Relaxed point defects in ZnHfN2 (P3m1)

Each is one defect in a periodic cell, named by the atoms that it adds and removes. Nearby atoms may have rearranged, and its site needn't be the most stable one. Unless it was free, the lattice is the bulk crystal's, which may come from another functional.

One interstitial Ag atom (AgHf18N36Zn18, charge -1), loosely relaxed in r2SCAN:
73
Lattice="9.7379 0 0 4.869 8.4333 0 0 0 10.5617" pbc="T T T"
Zn 9.678 5.58 0.002
Zn 12.998 5.656 0.014
Zn 11.408 8.414 0.017
Zn 14.52 8.377 0.021
N 1.631 0.943 1.014
N 8.095 0.947 1.036
N 4.861 0.95 0.994
N 3.254 3.729 0.995
N 6.491 3.745 1.035
N 9.712 3.743 1.009
N 4.867 6.535 1.04
N 8.1 6.54 1.006
N 11.352 6.55 1.043
Hf 3.249 1.872 2.316
Hf 6.46 1.858 2.344
Hf 9.689 1.868 2.256
Hf 4.845 4.66 2.345
Hf 11.333 4.679 2.288
Hf 6.464 7.449 2.251
Hf 9.722 7.474 2.279
Hf 8.087 4.66 2.412
Hf 12.915 7.456 2.609
N 0.031 0.018 3.221
N 6.35 0.043 3.303
N 4.847 2.795 3.332
N 8.113 2.793 3.344
N 11.348 2.84 3.301
N 3.215 5.473 3.299
N 6.479 5.628 3.338
N 9.727 5.616 3.335
N 8.138 8.4 3.297
Ag 1.511 0.847 4.608
Zn 13.933 8.052 5.085
Zn 11.427 3.305 5.206
Zn 12.932 5.807 5.231
Zn 8.608 8.234 5.195
Zn 11.496 8.302 5.234
Zn 4.891 2.825 5.28
Zn 8.156 2.814 5.285
Zn 9.715 5.61 5.282
Zn 6.514 5.658 5.281
N 4.944 0.947 6.307
N 3.286 3.811 6.305
N 6.528 3.776 6.306
N 9.768 3.781 6.317
N 8.151 6.577 6.314
N 8.154 1.03 6.391
N 11.278 6.519 6.397
N 4.961 6.553 6.387
N 1.689 0.993 6.644
Hf 6.518 1.884 7.637
Hf 4.889 4.71 7.634
Hf 6.504 7.54 7.64
Hf 3.246 1.88 7.684
Hf 9.778 1.868 7.657
Hf 8.111 4.686 7.658
Hf 11.375 4.718 7.707
Hf 9.775 7.5 7.717
Hf 13.016 7.515 7.676
N 6.531 0.016 8.648
N 4.92 2.848 8.613
N 8.127 2.847 8.633
N 6.526 5.629 8.629
N 3.273 5.652 8.645
N 3.297 0.01 8.654
N 9.735 0.002 8.668
N 1.656 2.863 8.66
N 9.744 5.63 8.657
Zn 4.872 2.807 10.526
Zn 8.076 2.826 10.543
Zn 6.499 5.567 10.539
Zn 3.246 0.013 10.553
Zn 1.638 2.803 10.557

One interstitial Ag atom (AgHf18N36Zn18, charge +2, atomic moments summing to 0.8 μB), loosely relaxed in r2SCAN:
73
Lattice="9.7379 0 0 4.869 8.4333 0 0 0 10.5617" pbc="T T T"
Zn 7.779 2.6 0.022
Zn 4.933 2.794 0.047
Zn 3.31 5.634 0.013
Zn 6.509 5.609 0.036
Zn 9.762 5.987 0.03
Zn 4.898 8.391 0.013
Zn 8.161 8.399 0.049
Zn 11.376 8.425 0.052
N 1.638 0.805 1.14
N 4.895 0.937 1.104
N 8.133 0.907 1.061
N 6.501 3.739 1.078
N 3.39 3.817 1.148
N 9.717 3.79 1.065
N 4.904 6.549 1.066
N 8.139 6.572 1.085
N 11.404 6.575 1.063
Hf 9.758 1.852 2.347
Hf 4.903 4.667 2.446
Hf 8.161 4.654 2.369
Hf 11.375 4.658 2.35
Hf 6.522 7.469 2.427
Hf 13.002 7.473 2.401
Hf 3.29 1.839 2.47
Hf 6.509 1.84 2.479
Hf 9.764 7.487 2.474
N 1.642 2.803 3.329
N 4.905 2.79 3.426
N 8.156 2.796 3.352
N 3.263 5.614 3.364
N 6.538 5.598 3.386
N 9.774 5.601 3.358
N 4.888 8.43 3.358
N 8.149 8.414 3.425
N 11.395 8.413 3.41
Zn 1.66 2.788 5.251
Zn 4.911 2.801 5.344
Zn 8.124 2.807 5.266
Zn 3.32 5.637 5.279
Zn 6.498 5.623 5.304
Zn 9.747 5.618 5.272
Zn 4.897 8.362 5.274
Zn 8.142 8.404 5.345
Zn 11.393 8.415 5.333
N 1.649 0.912 6.321
N 8.124 0.924 6.33
N 3.284 3.742 6.324
N 9.745 3.746 6.283
N 4.897 6.547 6.348
N 11.382 6.556 6.342
N 4.9 0.925 6.393
N 6.524 3.733 6.352
N 8.146 6.544 6.361
Hf 9.741 1.786 7.501
Hf 11.423 4.694 7.501
Hf 8.077 4.684 7.566
Hf 3.266 1.845 7.667
Hf 6.498 1.842 7.688
Hf 4.887 4.668 7.7
Hf 6.499 7.466 7.703
Hf 9.753 7.478 7.698
Hf 13.003 7.473 7.701
N 11.302 2.828 8.495
N 0.022 0 8.636
N 3.254 5.596 8.635
N 4.894 2.796 8.661
N 8.189 2.816 8.676
N 9.766 5.548 8.673
N 6.525 5.599 8.655
N 8.134 8.414 8.663
N 11.382 8.417 8.67
Zn 9.818 3.685 9.666
Ag 2.198 2.519 10.477

One interstitial B atom (BHf18N36Zn18, charge +3), loosely relaxed in r2SCAN:
73
Lattice="9.7379 0 0 4.869 8.4333 0 0 0 10.5617" pbc="T T T"
Zn 4.814 2.818 0.047
Zn 8.112 2.768 0.01
Zn 6.157 5.363 0.033
Zn 12.979 5.64 0.046
Zn 4.963 8.423 0.003
Zn 11.262 8.424 0.009
Zn 1.671 2.813 0.052
Zn 10.04 5.378 0.051
N 1.976 0.824 0.792
N 4.546 0.841 0.79
N 8.123 0.951 1.081
N 6.452 3.663 1.081
N 9.783 3.662 1.088
N 3.246 3.782 1.124
N 8.129 6.396 1.113
N 4.864 6.569 1.062
N 11.37 6.565 1.069
Hf 6.526 1.899 2.425
Hf 9.666 1.904 2.431
Hf 8.103 4.703 2.396
Hf 6.497 7.442 2.353
Hf 9.705 7.436 2.362
Hf 12.968 7.505 2.377
Hf 3.23 1.836 2.477
Hf 11.377 4.649 2.479
Hf 4.822 4.65 2.478
N 0.041 0.002 3.315
N 6.444 0 3.318
N 1.612 2.768 3.402
N 4.869 2.77 3.401
N 8.099 2.769 3.397
N 6.497 5.617 3.368
N 9.721 5.613 3.377
N 12.979 5.638 3.42
N 8.112 8.401 3.36
Zn 3.247 0.072 5.288
Zn 6.513 0.092 5.261
Zn 9.713 0.099 5.254
Zn 4.859 2.857 5.345
Zn 8.116 2.857 5.33
Zn 11.374 2.862 5.347
Zn 6.491 5.686 5.292
Zn 9.744 5.692 5.3
Zn 12.984 5.704 5.348
N 8.12 1.006 6.334
N 1.663 1.008 6.403
N 4.84 1.006 6.4
N 3.249 3.833 6.413
N 6.493 3.837 6.356
N 9.743 3.837 6.358
N 4.895 6.657 6.364
N 8.118 6.676 6.391
N 11.339 6.657 6.372
Hf 8.109 4.724 7.604
Hf 6.397 7.576 7.57
Hf 9.809 7.59 7.591
Hf 6.488 1.948 7.703
Hf 9.724 1.949 7.707
Hf 3.238 1.959 7.748
Hf 4.845 4.743 7.705
Hf 11.354 4.751 7.712
Hf 12.969 7.582 7.712
N 9.734 0.077 8.643
N 8.112 2.902 8.647
N 6.496 0.083 8.65
N 4.881 2.908 8.674
N 11.351 2.905 8.678
N 6.539 5.743 8.711
N 9.686 5.743 8.718
N 12.982 5.699 8.668
N 3.265 0.172 9.071
Zn 8.095 6.729 9.765
B 3.263 0.591 10.556

One interstitial B atom (BHf18N36Zn18, charge +1), loosely relaxed in r2SCAN:
73
Lattice="9.7379 0 0 4.869 8.4333 0 0 0 10.5617" pbc="T T T"
Zn 9.752 5.629 0.018
Zn 12.97 5.627 0.029
Zn 11.362 8.41 0.031
N 1.622 0.936 0.914
N 4.88 0.92 1.048
N 3.235 3.76 1.044
N 6.504 3.757 1.024
N 9.756 3.775 1.028
N 4.838 6.544 1.043
N 8.15 6.551 1.025
N 8.089 0.916 1.054
N 11.36 6.558 1.158
Hf 3.316 1.912 2.145
Hf 9.674 1.901 2.137
Hf 6.483 7.433 2.135
Hf 6.493 1.862 2.392
Hf 4.866 4.688 2.386
Hf 8.102 4.673 2.394
Hf 11.352 4.69 2.451
Hf 9.728 7.488 2.457
Hf 12.983 7.49 2.473
N 4.845 2.801 3.313
N 8.148 2.799 3.323
N 6.498 5.657 3.319
N 6.49 0.036 3.396
N 2.95 0.17 3.45
N 1.623 2.465 3.449
N 3.272 5.603 3.39
N 9.719 5.612 3.391
N 0.303 0.173 3.457
B 1.618 0.927 3.646
Zn 6.499 0.004 5.328
Zn 4.869 2.811 5.26
Zn 8.129 2.805 5.266
Zn 6.495 5.635 5.261
Zn 9.752 5.636 5.33
Zn 12.984 5.636 5.325
Zn 11.372 2.892 5.362
Zn 8.19 8.404 5.362
Zn 14.53 8.391 5.362
N 8.116 0.95 6.331
N 4.88 0.955 6.326
N 3.26 3.761 6.326
N 6.501 3.756 6.306
N 9.745 3.763 6.332
N 4.878 6.56 6.328
N 8.121 6.565 6.33
N 1.63 0.95 6.401
N 11.368 6.571 6.358
Hf 6.483 1.864 7.642
Hf 4.857 4.681 7.638
Hf 8.101 4.673 7.634
Hf 3.228 1.859 7.666
Hf 9.743 1.857 7.665
Hf 11.353 4.685 7.689
Hf 6.481 7.498 7.663
Hf 9.736 7.486 7.693
Hf 12.968 7.483 7.696
N 4.878 2.818 8.618
N 8.111 2.814 8.619
N 11.362 2.823 8.626
N 6.492 5.619 8.616
N 9.736 5.621 8.644
N 8.123 8.429 8.625
N 14.597 8.429 8.629
N 6.495 0.003 8.658
N 3.25 5.621 8.656
Zn 4.949 2.855 10.522
Zn 8.057 2.854 10.524
Zn 11.359 2.861 10.528
Zn 6.505 5.551 10.522
Zn 8.158 8.396 10.528
Zn 14.55 8.393 10.533

One interstitial B atom (BHf18N36Zn18, charge -1), loosely relaxed in r2SCAN:
73
Lattice="9.7379 0 0 4.869 8.4333 0 0 0 10.5617" pbc="T T T"
Zn 6.621 0.002 0.013
Zn 4.925 2.822 0.014
Zn 6.516 5.546 0.017
Zn 12.952 5.584 0.014
Zn 9.751 5.689 0.02
Zn 8.219 2.722 0.071
B 1.784 0.567 0.487
N 5.046 0.92 1.027
N 6.521 3.72 1.05
N 3.272 3.764 1.033
N 8.195 0.91 1.09
N 9.709 3.892 1.088
N 4.801 6.415 1.061
N 8.151 6.493 1.068
N 11.377 6.572 1.065
N 1.32 1.622 1.172
Hf 3.186 1.84 2.232
Hf 6.531 7.412 2.295
Hf 6.44 1.868 2.388
Hf 4.835 4.664 2.41
Hf 8.127 4.665 2.364
Hf 9.757 7.489 2.422
Hf 12.997 7.497 2.37
Hf 11.341 4.673 2.462
Hf 9.679 1.89 2.631
N 3.225 0 3.317
N 4.835 2.787 3.344
N 6.491 5.635 3.342
N 8.023 2.859 3.424
N 3.251 5.631 3.38
N 9.743 5.634 3.399
N 4.918 8.394 3.36
N 11.373 8.419 3.377
N 1.647 2.854 3.457
Zn 3.271 0.012 5.251
Zn 6.527 0.009 5.293
Zn 1.676 2.817 5.348
Zn 4.881 2.801 5.269
Zn 8.113 2.822 5.338
Zn 3.278 5.611 5.297
Zn 6.53 5.613 5.277
Zn 9.744 5.609 5.315
Zn 4.923 8.394 5.292
N 1.663 0.934 6.347
N 4.906 0.945 6.324
N 8.148 0.941 6.325
N 4.907 6.543 6.324
N 8.136 6.555 6.326
N 11.392 6.553 6.32
N 3.286 3.752 6.351
N 6.515 3.752 6.353
N 9.753 3.754 6.355
Hf 9.762 7.474 7.635
Hf 12.989 7.475 7.648
Hf 9.737 1.846 7.667
Hf 3.263 1.852 7.672
Hf 6.503 1.856 7.676
Hf 4.879 4.668 7.662
Hf 8.133 4.666 7.7
Hf 11.371 4.672 7.654
Hf 6.519 7.476 7.664
N 1.643 2.81 8.623
N 4.893 2.801 8.641
N 3.264 5.613 8.633
N 6.513 5.617 8.647
N 9.767 5.618 8.642
N 4.862 8.412 8.577
N 8.178 8.409 8.588
N 11.387 8.422 8.63
N 8.139 2.798 8.669
Zn 11.303 3.187 10.51
Zn 4.869 8.125 10.505
Zn 8.459 8.358 10.526

One interstitial B atom (BHf18N36Zn18, charge +2, atomic moments summing to 0.7 μB), relaxed in r2SCAN:
73
Lattice="9.7379 0 0 4.869 8.4333 0 0 0 10.5617" pbc="T T T"
Zn 3.255 5.623 0.014
Zn 9.733 5.62 0.013
Zn 11.367 8.43 0.021
N 1.625 0.939 0.927
N 6.503 3.755 1.037
N 9.76 3.773 1.047
N 8.149 6.56 1.044
N 4.882 0.914 1.062
N 8.102 0.914 1.063
N 3.229 3.769 1.057
N 4.84 6.557 1.053
N 11.365 6.56 1.179
Hf 3.329 1.923 2.148
Hf 9.656 1.916 2.148
Hf 6.485 7.407 2.143
Hf 6.488 1.871 2.409
Hf 4.869 4.682 2.404
Hf 8.105 4.677 2.415
Hf 11.353 4.702 2.428
Hf 9.737 7.488 2.443
Hf 12.968 7.485 2.452
N 4.849 2.803 3.323
N 8.14 2.801 3.326
N 6.495 5.649 3.324
N 6.489 0.02 3.39
N 0.312 0.178 3.446
N 2.946 0.176 3.439
N 1.626 2.457 3.44
N 3.256 5.612 3.385
N 9.734 5.621 3.387
B 1.623 0.93 3.655
Zn 4.867 2.809 5.274
Zn 8.127 2.806 5.274
Zn 6.494 5.633 5.273
Zn 9.752 5.633 5.332
Zn 12.98 5.63 5.329
Zn 11.365 8.43 5.332
Zn 11.368 2.883 5.365
Zn 8.184 8.404 5.366
Zn 14.539 8.397 5.366
N 4.881 0.948 6.322
N 8.116 0.947 6.323
N 3.257 3.76 6.321
N 6.501 3.756 6.306
N 9.744 3.761 6.321
N 4.875 6.559 6.321
N 8.124 6.564 6.321
N 1.631 0.947 6.375
N 11.368 6.568 6.35
Hf 6.481 1.866 7.643
Hf 4.858 4.677 7.639
Hf 8.104 4.675 7.633
Hf 3.232 1.862 7.662
Hf 9.734 1.864 7.66
Hf 11.347 4.686 7.689
Hf 6.483 7.491 7.658
Hf 9.736 7.48 7.693
Hf 12.963 7.482 7.694
N 4.874 2.815 8.622
N 8.109 2.815 8.618
N 11.361 2.819 8.619
N 6.492 5.616 8.616
N 8.121 8.43 8.619
N 14.601 8.43 8.619
N 6.491 0.004 8.658
N 3.248 5.618 8.653
N 9.734 5.62 8.651
Zn 11.36 2.837 10.518
Zn 4.955 2.856 10.52
Zn 8.048 2.859 10.518
Zn 6.506 5.538 10.516
Zn 8.141 8.41 10.52
Zn 14.577 8.411 10.521

One interstitial P atom (Hf18N36PZn18, charge -3), loosely relaxed in r2SCAN:
73
Lattice="9.7379 0 0 4.869 8.4333 0 0 0 10.5617" pbc="T T T"
Zn 3.278 5.657 0.017
Zn 6.505 5.652 0.037
Zn 4.825 2.749 0.061
Zn 7.996 2.797 0.054
P 1.895 0.895 0.618
N 7.901 0.893 1.116
N 6.487 3.771 1.08
N 3.295 3.856 1.087
N 9.764 3.961 1.134
N 4.88 6.583 1.069
N 8.052 6.476 1.199
N 11.469 6.545 1.161
N 4.904 1.04 1.251
Hf 9.74 1.916 2.164
Hf 4.869 4.7 2.374
Hf 8.158 4.709 2.428
Hf 9.724 7.546 2.376
Hf 3.301 1.928 2.532
Hf 6.519 1.88 2.456
Hf 11.346 4.726 2.473
Hf 6.484 7.44 2.495
Hf 12.955 7.533 2.461
N 9.756 0.074 3.324
N 3.245 0.022 3.412
N 6.473 0.002 3.442
N 8.192 2.797 3.352
N 11.335 2.821 3.356
N 4.905 2.892 3.432
N 3.277 5.65 3.402
N 6.486 5.594 3.416
N 9.751 5.687 3.429
Zn 9.788 0.123 5.277
Zn 8.286 2.714 5.293
Zn 11.291 2.711 5.292
Zn 4.958 2.818 5.342
Zn 3.383 5.541 5.296
Zn 6.525 5.527 5.324
Zn 9.785 5.656 5.344
Zn 8.228 8.352 5.351
Zn 11.35 8.368 5.35
N 1.645 0.93 6.348
N 4.945 0.922 6.342
N 8.179 0.914 6.341
N 3.341 3.728 6.303
N 6.57 3.703 6.347
N 9.796 3.71 6.339
N 4.938 6.497 6.281
N 8.179 6.5 6.337
N 11.415 6.528 6.336
Hf 13.035 7.439 7.541
Hf 3.309 1.834 7.586
Hf 6.578 1.816 7.623
Hf 8.188 4.616 7.628
Hf 11.417 4.644 7.556
Hf 6.526 7.419 7.566
Hf 4.925 4.622 7.752
Hf 9.798 7.446 7.925
Hf 9.859 1.79 8.151
N 8.082 8.429 8.475
N 6.674 0.009 8.615
N 1.827 2.875 8.601
N 9.813 5.462 8.617
N 3.302 5.586 8.635
N 4.91 8.207 8.574
N 4.94 2.755 8.673
N 8.14 2.792 8.695
N 6.568 5.576 8.652
Zn 8.555 8.07 10.363
N 10.19 1.555 10.534
Zn 11.399 3.303 10.497
Zn 9.783 5.84 10.545
Zn 14.128 8.21 10.459
Zn 11.08 8.286 10.516

One interstitial P atom (Hf18N36PZn18, charge -1), loosely relaxed in r2SCAN:
73
Lattice="9.7379 0 0 4.869 8.4333 0 0 0 10.5617" pbc="T T T"
Zn 4.86 2.764 0.046
Zn 6.538 5.642 0.029
Zn 9.778 5.646 0.022
Zn 12.976 5.66 0.02
Zn 11.322 8.419 0.021
Zn 8.076 2.803 0.062
P 1.773 0.931 0.651
N 4.901 0.925 1.094
N 3.297 3.847 1.084
N 6.509 3.763 1.074
N 8.173 6.522 1.087
N 4.882 6.571 1.076
N 11.378 6.581 1.093
N 7.928 0.887 1.16
N 9.768 3.921 1.168
Hf 9.707 1.917 2.205
Hf 6.51 1.881 2.438
Hf 4.858 4.695 2.366
Hf 8.139 4.698 2.421
Hf 9.725 7.521 2.414
Hf 3.274 1.93 2.497
Hf 11.338 4.709 2.489
Hf 6.448 7.454 2.484
Hf 12.949 7.529 2.474
N 3.228 0.028 3.373
N 6.469 0.007 3.434
N 9.745 0.052 3.355
N 8.149 2.807 3.371
N 11.345 2.816 3.378
N 4.886 2.859 3.398
N 3.27 5.643 3.388
N 6.493 5.607 3.386
N 9.738 5.67 3.424
Zn 0.056 0.087 5.309
Zn 1.589 2.726 5.325
Zn 8.263 2.728 5.322
Zn 4.953 2.813 5.324
Zn 6.537 5.545 5.309
Zn 3.367 5.555 5.295
Zn 9.781 5.596 5.331
Zn 8.174 8.398 5.309
Zn 11.403 8.409 5.336
N 4.942 0.922 6.321
N 3.336 3.727 6.322
N 4.944 6.504 6.297
N 8.184 6.517 6.311
N 11.424 6.524 6.307
N 1.675 0.92 6.386
N 8.179 0.914 6.377
N 6.575 3.71 6.357
N 9.8 3.714 6.38
Hf 3.325 1.831 7.631
Hf 11.421 4.649 7.593
Hf 6.546 7.419 7.604
Hf 13.033 7.436 7.576
Hf 6.563 1.82 7.658
Hf 4.924 4.635 7.725
Hf 8.181 4.619 7.662
Hf 9.802 7.44 7.662
Hf 9.847 1.796 8.114
N 1.821 2.869 8.608
N 3.303 5.589 8.64
N 6.57 5.582 8.649
N 9.807 5.586 8.644
N 4.916 8.213 8.568
N 8.203 8.374 8.55
N 11.429 8.387 8.639
N 4.942 2.766 8.664
N 8.13 2.798 8.698
N 10.113 1.574 10.511
Zn 11.443 3.273 10.501
Zn 8.409 8.218 10.456
Zn 14.19 8.157 10.455

One interstitial P atom (Hf18N36PZn18, charge +1), loosely relaxed in r2SCAN:
73
Lattice="9.7379 0 0 4.869 8.4333 0 0 0 10.5617" pbc="T T T"
Zn 3.09 -0.001 0.015
Zn 1.551 2.681 0.016
Zn 8.372 2.723 0.032
Zn 9.736 5.619 0.004
Zn 6.544 5.878 0.038
Zn 14.558 8.406 0.033
P 4.172 2.411 0.054
N 11.36 6.561 1.032
N 1.558 0.902 1.14
N 8.085 0.933 1.052
N 4.747 1.037 1.107
N 3.274 3.602 1.104
N 9.79 3.747 1.068
N 6.649 3.852 1.134
N 4.848 6.546 1.051
N 8.137 6.609 1.071
Hf 6.501 1.892 2.385
Hf 4.889 4.683 2.39
Hf 8.101 4.68 2.428
Hf 11.324 4.662 2.389
Hf 9.696 7.476 2.386
Hf 12.945 7.468 2.393
Hf 9.729 1.845 2.457
Hf 6.454 7.503 2.453
Hf 3.205 1.855 2.607
N 6.469 0.015 3.318
N 3.243 5.598 3.323
N 4.877 2.819 3.382
N 8.104 2.809 3.36
N 11.303 2.822 3.435
N 6.485 5.618 3.363
N 9.776 5.645 3.363
N 8.093 8.383 3.432
N 14.566 8.414 3.39
Zn 11.301 8.348 5.246
Zn 4.77 2.753 5.306
Zn 8.108 2.816 5.277
Zn 6.491 5.614 5.278
Zn 9.692 5.594 5.296
Zn 12.881 5.612 5.251
Zn 14.551 8.401 5.319
Zn 11.318 2.766 5.369
Zn 8.051 8.416 5.366
N 6.5 3.754 6.236
N 4.819 0.866 6.297
N 8.087 0.907 6.298
N 3.16 3.746 6.301
N 9.68 3.726 6.345
N 8.064 6.523 6.346
N 11.318 6.538 6.316
N 4.826 6.554 6.298
N 1.566 0.907 6.407
Hf 6.424 1.795 7.462
Hf 4.768 4.669 7.465
Hf 8.055 4.649 7.636
Hf 9.662 1.826 7.666
Hf 11.281 4.646 7.663
Hf 12.905 7.448 7.678
Hf 6.411 7.453 7.672
Hf 9.665 7.451 7.661
Hf 3.177 1.832 7.864
N 4.902 2.832 8.302
N 11.235 2.813 8.648
N 9.673 5.588 8.634
N 12.94 5.577 8.617
N 8.051 8.323 8.648
N 11.301 8.42 8.614
N 7.978 2.787 8.68
N 6.404 5.518 8.681
N 14.538 8.398 8.659
Zn 6.069 3.499 9.81
Zn 12.997 5.664 10.539
Zn 11.408 8.414 10.535

One interstitial P atom (Hf18N36PZn18, charge +3), loosely relaxed in r2SCAN:
73
Lattice="9.7379 0 0 4.869 8.4333 0 0 0 10.5617" pbc="T T T"
Zn 4.872 2.776 0.003
Zn 3.243 5.596 -0.001
Zn 6.507 5.599 0
N 1.691 0.893 0.91
N 8.064 0.89 0.901
N 9.749 3.793 0.916
N 4.877 0.924 1.104
N 3.258 3.732 1.093
N 6.497 3.726 1.09
N 4.874 6.54 1.089
N 8.109 6.534 1.104
N 11.378 6.536 1.097
Hf 9.739 1.85 1.57
Hf 3.265 1.822 2.368
Hf 6.461 1.823 2.367
Hf 4.866 4.658 2.403
Hf 8.13 4.684 2.364
Hf 11.343 4.685 2.361
Hf 6.518 7.463 2.366
Hf 9.734 7.461 2.435
Hf 12.948 7.453 2.368
N 9.741 0.255 3.299
N 8.357 2.651 3.309
N 11.129 2.655 3.311
N 4.871 2.772 3.346
N 6.517 5.611 3.34
N 12.97 5.606 3.345
N 11.389 8.423 3.349
N 9.744 5.57 3.354
N 8.095 8.426 3.351
P 9.744 1.851 4.021
Zn 4.872 2.773 5.297
Zn 3.239 5.605 5.296
Zn 6.509 5.607 5.292
Zn 9.746 5.604 5.302
Zn 8.126 8.406 5.3
Zn 11.358 8.403 5.299
Zn 8.006 2.849 5.383
Zn 1.737 2.855 5.391
Zn 4.868 8.287 5.386
N 1.676 0.896 6.348
N 4.877 0.92 6.317
N 8.077 0.894 6.344
N 3.278 3.745 6.305
N 6.478 3.746 6.302
N 4.88 6.514 6.303
N 8.121 6.541 6.317
N 11.372 6.54 6.319
N 9.747 3.781 6.351
Hf 9.732 1.844 7.623
Hf 9.725 7.46 7.643
Hf 3.248 1.819 7.662
Hf 6.47 1.822 7.662
Hf 4.862 4.655 7.657
Hf 8.121 4.674 7.661
Hf 11.334 4.672 7.668
Hf 6.513 7.466 7.66
Hf 12.948 7.467 7.66
N 1.625 2.786 8.578
N 4.869 2.79 8.648
N 8.115 2.787 8.573
N 3.252 5.598 8.644
N 6.489 5.598 8.644
N 9.737 5.617 8.637
N 4.871 8.411 8.571
N 8.132 8.401 8.636
N 11.344 8.402 8.633
Zn 1.892 2.9 10.429
Zn 7.851 2.898 10.423
Zn 4.862 8.118 10.419
Zn 9.742 5.631 10.544
Zn 8.157 8.386 10.544
Zn 11.331 8.383 10.543

One interstitial P atom (Hf18N36PZn18, charge +5), loosely relaxed in r2SCAN:
73
Lattice="9.7379 0 0 4.869 8.4333 0 0 0 10.5617" pbc="T T T"
Zn 1.702 2.859 0.046
Zn 4.776 2.864 0.037
Zn 11.399 8.393 0.003
Zn 12.978 5.652 0.051
P 3.256 0.204 0.193
N 1.908 0.929 0.889
N 4.613 0.936 0.882
N 8.122 7.098 0.905
N 8.119 0.983 1.061
N 3.248 3.817 1.146
N 6.484 3.766 1.071
N 9.751 3.765 1.071
N 4.859 6.61 1.092
N 11.378 6.608 1.099
Hf 6.503 1.917 2.371
Hf 9.685 1.923 2.387
Hf 8.098 4.637 2.386
Hf 12.973 7.53 2.421
Hf 4.831 4.706 2.49
Hf 11.365 4.698 2.488
Hf 6.467 7.511 2.464
Hf 9.735 7.507 2.472
Hf 3.229 1.938 2.567
N 6.47 0.069 3.344
N 9.751 0.071 3.345
N 8.1 2.841 3.344
N 6.536 5.659 3.338
N 9.682 5.656 3.341
N 3.24 0.034 3.407
N 4.904 2.822 3.404
N 11.314 2.82 3.408
N 12.976 5.673 3.43
Zn 3.246 0.056 5.334
Zn 6.515 0.085 5.288
Zn 9.715 0.088 5.288
Zn 8.115 2.779 5.292
Zn 6.499 5.67 5.279
Zn 9.73 5.668 5.281
Zn 4.881 2.826 5.35
Zn 11.351 2.827 5.355
Zn 12.982 5.686 5.354
N 8.118 0.975 6.337
N 6.492 3.798 6.321
N 9.74 3.796 6.326
N 1.659 0.971 6.427
N 4.84 0.972 6.422
N 3.247 3.789 6.409
N 4.898 6.622 6.364
N 8.118 6.64 6.39
N 11.335 6.623 6.367
Hf 8.106 4.642 7.501
Hf 6.395 7.528 7.569
Hf 9.818 7.536 7.573
Hf 3.24 1.946 7.737
Hf 6.483 1.902 7.72
Hf 9.731 1.904 7.723
Hf 4.842 4.702 7.68
Hf 11.36 4.708 7.685
Hf 12.97 7.541 7.705
N 8.111 2.873 8.626
N 6.489 0.036 8.655
N 9.734 0.033 8.651
N 4.873 2.874 8.676
N 11.358 2.872 8.682
N 6.52 5.665 8.688
N 9.703 5.67 8.69
N 12.981 5.661 8.67
N 3.253 0.06 9.099
Zn 8.107 6.368 9.652
Zn 8.111 2.83 10.541
Zn 5.963 5.382 10.521
Zn 10.25 5.391 10.527
Zn 14.545 8.387 10.56

One interstitial P atom (Hf18N36PZn18, charge -2, atomic moments summing to 0.6 μB), loosely relaxed in r2SCAN:
73
Lattice="9.7379 0 0 4.869 8.4333 0 0 0 10.5617" pbc="T T T"
Zn 4.894 2.793 0.042
Zn 6.525 5.634 0.033
Zn 12.965 5.64 0.015
Zn 9.768 5.659 0.032
Zn 11.346 8.4 0.028
Zn 8.094 2.797 0.059
P 1.685 0.917 0.643
N 4.932 0.93 1.074
N 3.296 3.828 1.072
N 6.512 3.757 1.072
N 4.839 6.502 1.071
N 8.159 6.53 1.077
N 11.373 6.568 1.089
N 7.956 0.876 1.162
N 9.745 3.927 1.179
Hf 9.675 1.919 2.218
Hf 3.216 1.901 2.415
Hf 6.474 1.872 2.44
Hf 4.845 4.701 2.391
Hf 8.109 4.704 2.43
Hf 6.469 7.51 2.417
Hf 9.701 7.519 2.443
Hf 11.324 4.696 2.482
Hf 12.954 7.525 2.47
N 3.249 0.009 3.423
N 6.468 -0.001 3.435
N 9.741 0.051 3.36
N 4.871 2.831 3.383
N 8.129 2.811 3.382
N 11.328 2.803 3.382
N 6.481 5.622 3.382
N 12.99 5.636 3.397
N 9.735 5.661 3.431
Zn 0.069 0.082 5.309
Zn 1.6 2.717 5.322
Zn 8.27 2.727 5.325
Zn 4.962 2.809 5.298
Zn 3.371 5.555 5.298
Zn 6.545 5.558 5.296
Zn 9.789 5.6 5.334
Zn 8.203 8.389 5.33
Zn 11.408 8.406 5.335
N 4.956 0.921 6.332
N 3.347 3.725 6.31
N 6.575 3.716 6.348
N 4.95 6.506 6.299
N 8.193 6.515 6.329
N 11.427 6.529 6.307
N 1.682 0.916 6.4
N 8.186 0.913 6.379
N 9.806 3.718 6.377
Hf 3.332 1.837 7.627
Hf 11.428 4.651 7.59
Hf 6.555 7.427 7.618
Hf 13.042 7.441 7.582
Hf 6.568 1.823 7.652
Hf 4.932 4.635 7.715
Hf 8.183 4.625 7.66
Hf 9.806 7.446 7.682
Hf 9.855 1.799 8.162
N 1.853 2.884 8.598
N 3.31 5.59 8.631
N 9.816 5.584 8.649
N 4.921 8.197 8.585
N 8.206 8.383 8.574
N 11.439 8.39 8.644
N 4.951 2.771 8.661
N 8.114 2.813 8.69
N 6.571 5.58 8.652
N 10.093 1.651 10.39
Zn 11.445 3.271 10.504
Zn 14.25 8.133 10.489
Zn 8.411 8.287 10.496
